Relaxed structures: Fm-3m LiBr(100) on Fm-3m BaTe(100)

8 cells of LiBr(100) on 5 of BaTe(100), with [010] along [01-3]; the film is strained by +2.0% and +2.0% in the plane and −1.1% along its normal. The learned potential PET-MAD placed the film on the substrate, for up to three pairs of terminations. DFT then relaxed up to 6 Å on each side of the interface, with the rest of the substrate held and the rest of the film rigid, and the same atoms of each slab alone.

The interface (30 Ba, 56 Br, 56 Li and 30 Te atoms), relaxed in r2SCAN+rVV10:
172
Lattice="4.9642 9.9285 0 -9.9285 4.9642 0 0 0 50.4" pbc="T T F"
Te -9.924 4.969 6.679
Te -4.959 4.969 6.679
Te 0.005 4.969 6.679
Te -4.959 9.933 6.679
Te 0.005 9.933 6.679
Ba -2.476 2.485 6.758
Ba -7.44 7.449 6.758
Ba -2.476 7.449 6.758
Ba 2.488 7.449 6.758
Ba -2.476 12.414 6.758
Te -2.478 2.489 10.18
Ba -9.922 4.97 10.16
Ba -4.958 4.97 10.16
Ba 0.006 4.97 10.16
Te -7.443 7.453 10.18
Te -2.478 7.453 10.18
Te 2.486 7.453 10.18
Ba -4.958 9.934 10.16
Ba 0.007 9.934 10.16
Te -2.478 12.417 10.18
Te 0 0 13.682
Ba -2.482 2.482 13.682
Te -4.964 4.964 13.682
Te 0 4.964 13.682
Ba -7.446 7.446 13.682
Ba -2.482 7.446 13.682
Ba 2.482 7.446 13.682
Te -4.964 9.928 13.682
Te 0 9.928 13.682
Ba -2.482 12.411 13.682
Ba 0 0 17.192
Te -2.482 2.482 17.192
Ba -4.964 4.964 17.192
Ba 0 4.964 17.192
Te -7.446 7.446 17.192
Te -2.482 7.446 17.192
Te 2.482 7.446 17.192
Ba -4.964 9.928 17.192
Ba 0 9.928 17.192
Te -2.482 12.411 17.192
Te -0.001 9.924 20.628
Ba -2.479 2.486 20.684
Te -4.967 4.953 20.73
Te 0.007 4.965 20.73
Ba -7.444 7.44 20.688
Ba -2.481 7.43 20.695
Ba 2.494 7.442 20.688
Te -4.956 9.918 20.736
Te 4.962 9.928 20.73
Ba -2.492 12.407 20.693
Ba -0.001 9.923 24.037
Te -7.441 7.429 24.133
Ba -0.008 0.02 24.223
Te -2.545 2.492 24.157
Ba -4.99 4.943 24.22
Ba 0.04 4.967 24.217
Te -2.405 7.415 24.189
Te 2.5 7.511 24.164
Ba -4.951 9.886 24.229
Te -2.501 12.332 24.187
Li -3.147 2.34 26.973
Li 2.346 8.234 27.004
Li -2.476 11.81 27.042
Li -1.761 7.444 27.055
Br 0.157 10.025 27.303
Br -0.878 1.212 27.501
Br -6.164 4.119 27.494
Br -2.47 4.928 27.505
Br 1.11 6.022 27.523
Br -3.939 8.811 27.521
Br -5.042 12.396 27.492
Li -5.072 6.493 27.948
Br -7.412 7.629 27.929
Li 0.039 3.648 27.965
Li -8.413 5.298 27.963
Li -6.328 10.05 27.959
Li 0.033 10.005 30.148
Br -3.673 2.511 30.234
Li -2.48 5.007 30.242
Br -1.262 7.554 30.198
Br 2.467 8.727 30.233
Br -2.421 11.283 30.176
Li -4.952 12.496 30.233
Li -1.302 1.192 30.299
Li -6.074 3.715 30.287
Li 1.133 6.37 30.293
Li -3.613 8.875 30.276
Br -0.036 3.796 30.426
Br -8.667 4.987 30.402
Br -4.896 6.269 30.406
Li -7.414 7.571 30.447
Br -6.175 10.061 30.428
Br -1.222 1.315 33.006
Li -3.704 2.556 33.006
Br -6.187 3.797 33.006
Li 0.019 3.797 33.006
Li -8.669 5.038 33.006
Br -2.463 5.038 33.006
Li -4.946 6.279 33.006
Br 1.26 6.279 33.006
Br -7.428 7.52 33.006
Li -1.222 7.52 33.006
Br -3.705 8.761 33.006
Li 2.501 8.761 33.006
Li -6.187 10.002 33.006
Br 0.019 10.002 33.006
Li -2.463 11.244 33.006
Br -4.946 12.485 33.006
Li -1.222 1.315 35.698
Br -3.704 2.556 35.698
Li -6.187 3.797 35.698
Br 0.019 3.797 35.698
Br -8.669 5.038 35.698
Li -2.463 5.038 35.698
Br -4.946 6.279 35.698
Li 1.26 6.279 35.698
Li -7.428 7.52 35.698
Br -1.222 7.52 35.698
Li -3.705 8.761 35.698
Br 2.501 8.761 35.698
Br -6.187 10.002 35.698
Li 0.019 10.002 35.698
Br -2.463 11.244 35.698
Li -4.946 12.485 35.698
Br -1.222 1.315 38.39
Li -3.704 2.556 38.39
Br -6.187 3.797 38.39
Li 0.019 3.797 38.39
Li -8.669 5.038 38.39
Br -2.463 5.038 38.39
Li -4.946 6.279 38.39
Br 1.26 6.279 38.39
Br -7.428 7.52 38.39
Li -1.222 7.52 38.39
Br -3.705 8.761 38.39
Li 2.501 8.761 38.39
Li -6.187 10.002 38.39
Br 0.019 10.002 38.39
Li -2.463 11.244 38.39
Br -4.946 12.485 38.39
Br -3.705 2.553 41.041
Br 0.018 3.794 41.041
Br -8.669 5.035 41.041
Br -4.946 6.276 41.041
Br -1.223 7.517 41.041
Br 2.5 8.758 41.041
Br -6.187 9.999 41.041
Br -2.464 11.24 41.041
Li -1.207 1.322 41.121
Li -6.171 3.804 41.121
Li -2.448 5.045 41.121
Li 1.275 6.287 41.121
Li -7.412 7.528 41.121
Li -3.689 8.769 41.121
Li 0.034 10.01 41.121
Li -4.93 12.492 41.121
Li -3.7 2.557 43.587
Li 0.024 3.798 43.587
Li -8.664 5.039 43.587
Li -4.941 6.28 43.587
Li -1.217 7.521 43.587
Li 2.506 8.762 43.587
Li -6.182 10.003 43.587
Li -2.458 11.244 43.587
Br -1.22 1.312 43.809
Br -6.184 3.794 43.809
Br -2.461 5.035 43.809
Br 1.263 6.276 43.809
Br -7.425 7.517 43.809
Br -3.702 8.758 43.809
Br 0.022 9.999 43.809
Br -4.943 12.482 43.809

The strained slab of Fm-3m LiBr(100) alone (56 Br and 56 Li atoms), relaxed in r2SCAN+rVV10:
112
Lattice="4.9642 9.9285 0 -9.9285 4.9642 0 0 0 30.24" pbc="T T F"
Br -1.213 1.305 7.01
Br -6.177 3.787 7.01
Br -2.454 5.028 7.01
Br 1.269 6.269 7.01
Br -7.418 7.511 7.01
Br -3.695 8.752 7.01
Br 0.028 9.993 7.01
Br -4.936 12.475 7.01
Li -3.695 2.547 7.232
Li 0.028 3.788 7.232
Li -8.659 5.029 7.232
Li -4.936 6.27 7.232
Li -1.213 7.511 7.232
Li 2.51 8.752 7.232
Li -6.177 9.993 7.232
Li -2.454 11.234 7.232
Li -1.213 1.308 9.697
Li -6.178 3.79 9.697
Li -2.454 5.031 9.697
Li 1.269 6.272 9.697
Li -7.419 7.513 9.697
Li -3.696 8.754 9.697
Li 0.028 9.995 9.697
Li -4.937 12.477 9.697
Br -3.696 2.548 9.777
Br 0.027 3.789 9.777
Br -8.661 5.03 9.777
Br -4.937 6.271 9.777
Br -1.214 7.512 9.777
Br 2.509 8.753 9.777
Br -6.178 9.994 9.777
Br -2.455 11.235 9.777
Br -1.215 1.309 12.427
Li -3.697 2.55 12.427
Br -6.18 3.791 12.427
Li 0.026 3.791 12.427
Li -8.662 5.032 12.427
Br -2.456 5.032 12.427
Li -4.939 6.273 12.427
Br 1.267 6.273 12.427
Br -7.421 7.514 12.427
Li -1.215 7.514 12.427
Br -3.697 8.755 12.427
Li 2.508 8.755 12.427
Li -6.179 9.996 12.427
Br 0.026 9.996 12.427
Li -2.456 11.237 12.427
Br -4.939 12.478 12.427
Li -1.215 1.309 15.12
Br -3.697 2.55 15.12
Li -6.18 3.791 15.12
Br 0.026 3.791 15.12
Br -8.662 5.032 15.12
Li -2.456 5.032 15.12
Br -4.939 6.273 15.12
Li 1.267 6.273 15.12
Li -7.421 7.514 15.12
Br -1.215 7.514 15.12
Li -3.697 8.755 15.12
Br 2.508 8.755 15.12
Br -6.179 9.996 15.12
Li 0.026 9.996 15.12
Br -2.456 11.237 15.12
Li -4.939 12.478 15.12
Br -1.215 1.309 17.812
Li -3.697 2.55 17.812
Br -6.18 3.791 17.812
Li 0.026 3.791 17.812
Li -8.662 5.032 17.812
Br -2.456 5.032 17.812
Li -4.939 6.273 17.812
Br 1.267 6.273 17.812
Br -7.421 7.514 17.812
Li -1.215 7.514 17.812
Br -3.697 8.755 17.812
Li 2.508 8.755 17.812
Li -6.179 9.996 17.812
Br 0.026 9.996 17.812
Li -2.456 11.237 17.812
Br -4.939 12.478 17.812
Li -1.2 1.316 20.543
Br -3.698 2.546 20.463
Li -6.164 3.798 20.543
Br 0.025 3.787 20.463
Br -8.662 5.028 20.463
Li -2.441 5.039 20.543
Br -4.939 6.269 20.463
Li 1.282 6.28 20.543
Li -7.405 7.521 20.543
Br -1.216 7.51 20.463
Li -3.682 8.762 20.543
Br 2.507 8.751 20.463
Br -6.18 9.993 20.463
Li 0.041 10.003 20.543
Br -2.457 11.234 20.463
Li -4.923 12.486 20.543
Li -3.692 2.55 23.008
Li 0.031 3.792 23.008
Li -8.657 5.033 23.008
Li -4.934 6.274 23.008
Li -1.21 7.515 23.008
Li 2.513 8.756 23.008
Li -6.175 9.997 23.008
Li -2.451 11.238 23.008
Br -1.212 1.306 23.23
Br -6.177 3.788 23.23
Br -2.454 5.029 23.23
Br 1.27 6.27 23.23
Br -7.418 7.511 23.23
Br -3.695 8.752 23.23
Br 0.029 9.993 23.23
Br -4.936 12.475 23.23
